Relaxed structures: TiPd2In

In TiPd2In, one Pd atom in 16 was replaced by Co, Pt or Au. All runs used one cell of 32 atoms, in which the atoms and the lattice relaxed.

TiPd2In (Fm-3m), relaxed in HSE06:
{"group": "Fm-3m", "cell": {"a": 6.397}, "sites": [["In", "4b", 0, 0, 0.5], ["Pd", "8c", 0.25, 0.25, 0.25], ["Ti", "4a", 0, 0, 0]]}

TiPd2In (Fm-3m), relaxed in HISS:
{"group": "Fm-3m", "cell": {"a": 6.381}, "sites": [["In", "4b", 0, 0, 0.5], ["Pd", "8c", 0.25, 0.25, 0.25], ["Ti", "4a", 0, 0, 0]]}

Co substituting for Pd in TiPd2In (Fm-3m), 1 in 16, spin-polarized, relaxed in r2SCAN:
{"group": "F-43m", "cell": {"a": 12.773}, "sites": [["Co", "4a", 0, 0, 0], ["In", "16e", 0.1235, 0.1235, 0.8765], ["In", "16e", 0.1252, 0.1252, 0.3748], ["Pd", "4b", 0, 0, 0.5], ["Pd", "4c", 0.25, 0.25, 0.25], ["Pd", "4d", 0.25, 0.25, 0.75], ["Pd", "24f", 0, 0, 0.2484], ["Pd", "24g", 0.0006, 0.25, 0.75], ["Ti", "16e", 0.1229, 0.1229, 0.1229], ["Ti", "16e", 0.1251, 0.1251, 0.6251]]}

Co substituting for Pd in TiPd2In (Fm-3m), 1 in 16, spin-polarized, relaxed in PBEsol:
{"group": "F-43m", "cell": {"a": 12.684}, "sites": [["Co", "4a", 0, 0, 0], ["In", "16e", 0.1232, 0.1232, 0.8768], ["In", "16e", 0.1258, 0.1258, 0.3742], ["Pd", "4b", 0, 0, 0.5], ["Pd", "4c", 0.25, 0.25, 0.25], ["Pd", "4d", 0.25, 0.25, 0.75], ["Pd", "24f", 0, 0, 0.25], ["Pd", "24g", 0.001, 0.25, 0.75], ["Ti", "16e", 0.1208, 0.1208, 0.1208], ["Ti", "16e", 0.1249, 0.1249, 0.6249]]}

Pt substituting for Pd in TiPd2In (Fm-3m), 1 in 16, relaxed in r2SCAN:
{"group": "F-43m", "cell": {"a": 12.808}, "sites": [["In", "16e", 0.1257, 0.1257, 0.3743], ["In", "16e", 0.1259, 0.1259, 0.8741], ["Pd", "4b", 0, 0, 0.5], ["Pd", "4c", 0.25, 0.25, 0.25], ["Pd", "4d", 0.25, 0.25, 0.75], ["Pd", "24f", 0, 0, 0.2517], ["Pd", "24g", 0, 0.25, 0.25], ["Pt", "4a", 0, 0, 0], ["Ti", "16e", 0.1232, 0.1232, 0.1232], ["Ti", "16e", 0.1244, 0.1244, 0.6244]]}

Pt substituting for Pd in TiPd2In (Fm-3m), 1 in 16, relaxed in PBEsol:
{"group": "F-43m", "cell": {"a": 12.727}, "sites": [["In", "16e", 0.1255, 0.1255, 0.3745], ["In", "16e", 0.126, 0.126, 0.874], ["Pd", "4b", 0, 0, 0.5], ["Pd", "4c", 0.25, 0.25, 0.25], ["Pd", "4d", 0.25, 0.25, 0.75], ["Pd", "24f", 0, 0, 0.2512], ["Pd", "24g", 0.0002, 0.25, 0.25], ["Pt", "4a", 0, 0, 0], ["Ti", "16e", 0.1234, 0.1234, 0.1234], ["Ti", "16e", 0.1245, 0.1245, 0.6245]]}

Au substituting for Pd in TiPd2In (Fm-3m), 1 in 16, relaxed in r2SCAN:
{"group": "F-43m", "cell": {"a": 12.829}, "sites": [["Au", "4a", 0, 0, 0], ["In", "16e", 0.125, 0.125, 0.375], ["In", "16e", 0.1263, 0.1263, 0.8737], ["Pd", "4b", 0, 0, 0.5], ["Pd", "4c", 0.25, 0.25, 0.25], ["Pd", "4d", 0.25, 0.25, 0.75], ["Pd", "24f", 0, 0, 0.2516], ["Pd", "24g", 0.0004, 0.25, 0.25], ["Ti", "16e", 0.1248, 0.1248, 0.6248], ["Ti", "16e", 0.1262, 0.1262, 0.1262]]}

Au substituting for Pd in TiPd2In (Fm-3m), 1 in 16, relaxed in PBEsol:
{"group": "F-43m", "cell": {"a": 12.748}, "sites": [["Au", "4a", 0, 0, 0], ["In", "16e", 0.125, 0.125, 0.375], ["In", "16e", 0.1263, 0.1263, 0.8737], ["Pd", "4b", 0, 0, 0.5], ["Pd", "4c", 0.25, 0.25, 0.25], ["Pd", "4d", 0.25, 0.25, 0.75], ["Pd", "24f", 0, 0, 0.2514], ["Pd", "24g", 0.0004, 0.25, 0.25], ["Ti", "16e", 0.1248, 0.1248, 0.6248], ["Ti", "16e", 0.1262, 0.1262, 0.1262]]}

Au substituting for Pd in TiPd2In (Fm-3m), 1 in 16, relaxed in HSE06:
{"group": "F-43m", "cell": {"a": 12.82}, "sites": [["Au", "4a", 0, 0, 0], ["In", "16e", 0.1249, 0.1249, 0.3751], ["In", "16e", 0.1263, 0.1263, 0.8737], ["Pd", "4b", 0, 0, 0.5], ["Pd", "4c", 0.25, 0.25, 0.25], ["Pd", "4d", 0.25, 0.25, 0.75], ["Pd", "24f", 0, 0, 0.2511], ["Pd", "24g", 0.0005, 0.25, 0.25], ["Ti", "16e", 0.1247, 0.1247, 0.6247], ["Ti", "16e", 0.1263, 0.1263, 0.1263]]}

Au substituting for Pd in TiPd2In (Fm-3m), 1 in 16, relaxed in HISS:
{"group": "F-43m", "cell": {"a": 12.787}, "sites": [["Au", "4a", 0, 0, 0], ["In", "16e", 0.125, 0.125, 0.375], ["In", "16e", 0.1263, 0.1263, 0.8737], ["Pd", "4b", 0, 0, 0.5], ["Pd", "4c", 0.25, 0.25, 0.25], ["Pd", "4d", 0.25, 0.25, 0.75], ["Pd", "24f", 0, 0, 0.2511], ["Pd", "24g", 0.0004, 0.25, 0.25], ["Ti", "16e", 0.1247, 0.1247, 0.6247], ["Ti", "16e", 0.1262, 0.1262, 0.1262]]}
